Relaxed structures: Fm-3m SrF2(110) on P63/mmc YSF(10-10)

3 cells of SrF2(110) on 1 of YSF(10-10), with [1-10] along [1-210]; the film is strained by −1.4% and −3.5% in the plane and +2.2% along its normal. The learned potential PET-MAD placed the film on the substrate, for up to three pairs of terminations. DFT then relaxed up to 6 Å on each side of the interface, with the rest of the substrate held and the rest of the film rigid, and the same atoms of each slab alone.

The interface (78 F, 24 S, 27 Sr and 24 Y atoms), relaxed in r2SCAN+rVV10:
153
Lattice="4.0266 0 0 0 16.708 0 0 0 53.76" pbc="T T F"
F 2.008 4.375 6.952
S 0.001 1.467 7.509
S 0.004 6.968 7.813
Y 4.019 4.144 7.863
Y 2.014 0.692 9.032
Y 2.016 8.198 9.012
F 2.014 12.564 9.061
F 2.017 3.252 9.213
S 0.004 15.524 9.938
F 0.003 4.552 10.027
S 0 9.873 10.037
Y 4.026 12.713 10.195
Y 2.012 4.185 11.317
S 2.015 6.934 11.355
F 2.017 13.079 11.407
S 2.013 1.499 11.584
F 4.025 4.122 12.388
Y 0.002 8.441 12.429
F 0.002 12.199 12.403
Y 0.001 16.642 12.442
F 2.013 4.177 13.624
S 2.013 9.796 13.624
Y 2.013 12.531 13.624
S 2.013 15.266 13.624
S 0 1.442 14.787
Y 0 4.177 14.787
S 0 6.912 14.787
F 0 12.531 14.787
Y 2.013 0 15.949
F 2.013 4.177 15.949
Y 2.013 8.354 15.949
F 2.013 12.531 15.949
F 0 4.177 17.111
S 0 9.796 17.111
Y 0 12.531 17.111
S 0 15.266 17.111
S 2.013 1.442 18.274
Y 2.013 4.177 18.274
S 2.013 6.912 18.274
F 2.013 12.531 18.274
Y 0 0 19.436
F 0 4.177 19.436
Y 0 8.354 19.436
F 0 12.531 19.436
F 2.013 4.177 20.598
S 2.013 9.796 20.598
Y 2.013 12.531 20.598
S 2.013 15.266 20.598
S 0 1.442 21.761
Y 0 4.177 21.761
S 0 6.912 21.761
F 0 12.531 21.761
Y 2.025 0.053 22.878
Y 2.003 8.294 22.917
F 2.013 4.421 22.959
F 2.019 12.506 23.137
S 0.008 15.16 23.677
F 4.025 3.719 24.021
S 4.015 9.769 24.008
Y 0 12.517 24.234
Y 2.006 3.981 25.183
S 1.952 6.773 25.245
S 2.092 1.22 25.312
F 2.187 12.216 25.61
Y 0.143 16.056 26.147
F 0.239 13.607 26.235
Y 3.952 8.401 26.266
F 3.987 4.115 26.404
S 1.914 9.669 27.404
S 2.173 15.388 27.657
Y 1.689 12.622 27.935
F 3.702 12.178 28.495
F 1.664 11.325 29.946
F 1.552 13.809 29.937
F 1.645 2.865 30.141
F 1.642 5.622 30.07
Sr 3.661 9.817 30.118
Sr 3.659 4.237 30.191
F 1.639 8.553 30.325
Sr 3.648 15.447 30.265
F 1.622 16.639 30.442
F 3.642 11.186 32.139
Sr 1.634 1.508 32.229
F 3.65 2.909 32.226
F 3.654 5.609 32.192
Sr 1.641 7.028 32.158
F 3.653 8.45 32.229
Sr 1.622 12.573 32.171
F 3.628 13.996 32.172
F 3.643 0.083 32.307
F 1.626 13.958 34.248
F 1.629 0.082 34.32
F 1.636 2.857 34.315
Sr 3.649 4.268 34.305
F 1.637 5.67 34.286
F 1.634 8.408 34.295
Sr 3.646 9.798 34.281
F 1.632 11.233 34.251
Sr 3.641 15.392 34.309
F 3.646 0.054 36.368
Sr 1.632 1.465 36.368
F 3.646 2.876 36.368
F 3.646 5.624 36.368
Sr 1.632 7.035 36.368
F 3.646 8.445 36.368
F 3.646 11.193 36.368
Sr 1.632 12.604 36.368
F 3.646 14.014 36.368
F 1.632 0.091 38.454
F 1.633 2.839 38.455
Sr 3.646 4.25 38.454
F 1.632 5.66 38.454
F 1.633 8.408 38.455
Sr 3.646 9.819 38.454
F 1.632 11.23 38.454
F 1.633 13.978 38.455
Sr 3.646 15.389 38.454
F 3.646 0.054 40.541
Sr 1.632 1.465 40.54
F 3.646 2.876 40.54
F 3.646 5.624 40.541
Sr 1.632 7.035 40.54
F 3.646 8.445 40.54
F 3.646 11.193 40.541
Sr 1.632 12.604 40.54
F 3.646 14.014 40.54
F 1.633 0.094 42.636
F 1.633 2.834 42.637
Sr 3.645 4.25 42.607
F 1.633 5.663 42.636
F 1.633 8.403 42.637
Sr 3.645 9.819 42.607
F 1.633 11.232 42.636
F 1.633 13.973 42.637
Sr 3.645 15.388 42.607
F 3.646 0.053 44.692
F 3.646 2.876 44.692
F 3.646 5.622 44.692
F 3.646 8.445 44.692
F 3.646 11.192 44.692
F 3.646 14.014 44.692
Sr 1.631 1.465 44.766
Sr 1.631 7.034 44.766
Sr 1.631 12.603 44.766
Sr 3.647 4.248 46.66
Sr 3.647 9.817 46.66
Sr 3.647 15.387 46.66
F 1.634 0.025 46.784
F 1.634 2.898 46.791
F 1.634 5.595 46.784
F 1.634 8.468 46.791
F 1.634 11.164 46.784
F 1.634 14.037 46.791

The strained slab of Fm-3m SrF2(110) alone (54 F and 27 Sr atoms), relaxed in r2SCAN+rVV10:
81
Lattice="4.0266 0 0 0 16.708 0 0 0 30.24" pbc="T T F"
F 1.637 0.023 6.79
F 1.638 2.897 6.784
F 1.638 5.594 6.791
F 1.637 8.466 6.785
F 1.637 11.163 6.789
F 1.637 14.035 6.782
Sr 3.651 4.247 6.914
Sr 3.65 9.816 6.914
Sr 3.65 15.385 6.914
Sr 1.635 1.463 8.807
Sr 1.635 7.033 8.808
Sr 1.634 12.602 8.806
F 3.649 0.052 8.882
F 3.65 2.874 8.882
F 3.65 5.622 8.883
F 3.649 8.444 8.883
F 3.649 11.19 8.881
F 3.648 14.012 8.882
F 1.636 0.093 10.94
F 1.636 2.832 10.94
F 1.636 5.662 10.94
F 1.636 8.402 10.94
F 1.636 11.232 10.94
F 1.636 13.97 10.939
Sr 3.648 4.248 10.967
Sr 3.648 9.818 10.967
Sr 3.649 15.386 10.967
F 3.649 0.053 13.035
Sr 1.635 1.464 13.035
F 3.649 2.874 13.035
F 3.649 5.622 13.035
Sr 1.635 7.033 13.035
F 3.649 8.443 13.035
F 3.649 11.191 13.035
Sr 1.635 12.602 13.035
F 3.649 14.012 13.035
F 1.636 0.089 15.121
F 1.636 2.837 15.121
Sr 3.649 4.248 15.121
F 1.636 5.659 15.121
F 1.636 8.406 15.121
Sr 3.649 9.818 15.121
F 1.636 11.228 15.121
F 1.636 13.976 15.121
Sr 3.649 15.387 15.121
F 3.649 0.053 17.207
Sr 1.635 1.464 17.207
F 3.649 2.874 17.207
F 3.649 5.622 17.207
Sr 1.635 7.033 17.207
F 3.649 8.443 17.207
F 3.649 11.191 17.207
Sr 1.635 12.602 17.207
F 3.649 14.012 17.207
F 1.636 0.092 19.303
F 1.636 2.832 19.303
Sr 3.648 4.248 19.274
F 1.636 5.661 19.303
F 1.636 8.401 19.303
Sr 3.648 9.817 19.274
F 1.636 11.23 19.303
F 1.636 13.971 19.303
Sr 3.648 15.386 19.274
F 3.65 0.051 21.359
Sr 1.635 1.463 21.433
F 3.649 2.874 21.359
F 3.65 5.621 21.359
Sr 1.635 7.032 21.433
F 3.649 8.443 21.359
F 3.65 11.19 21.359
Sr 1.635 12.601 21.433
F 3.649 14.012 21.359
Sr 3.65 4.246 23.327
Sr 3.65 9.815 23.327
Sr 3.65 15.385 23.327
F 1.637 0.023 23.451
F 1.637 2.896 23.458
F 1.637 5.593 23.451
F 1.637 8.466 23.458
F 1.637 11.162 23.451
F 1.637 14.035 23.458
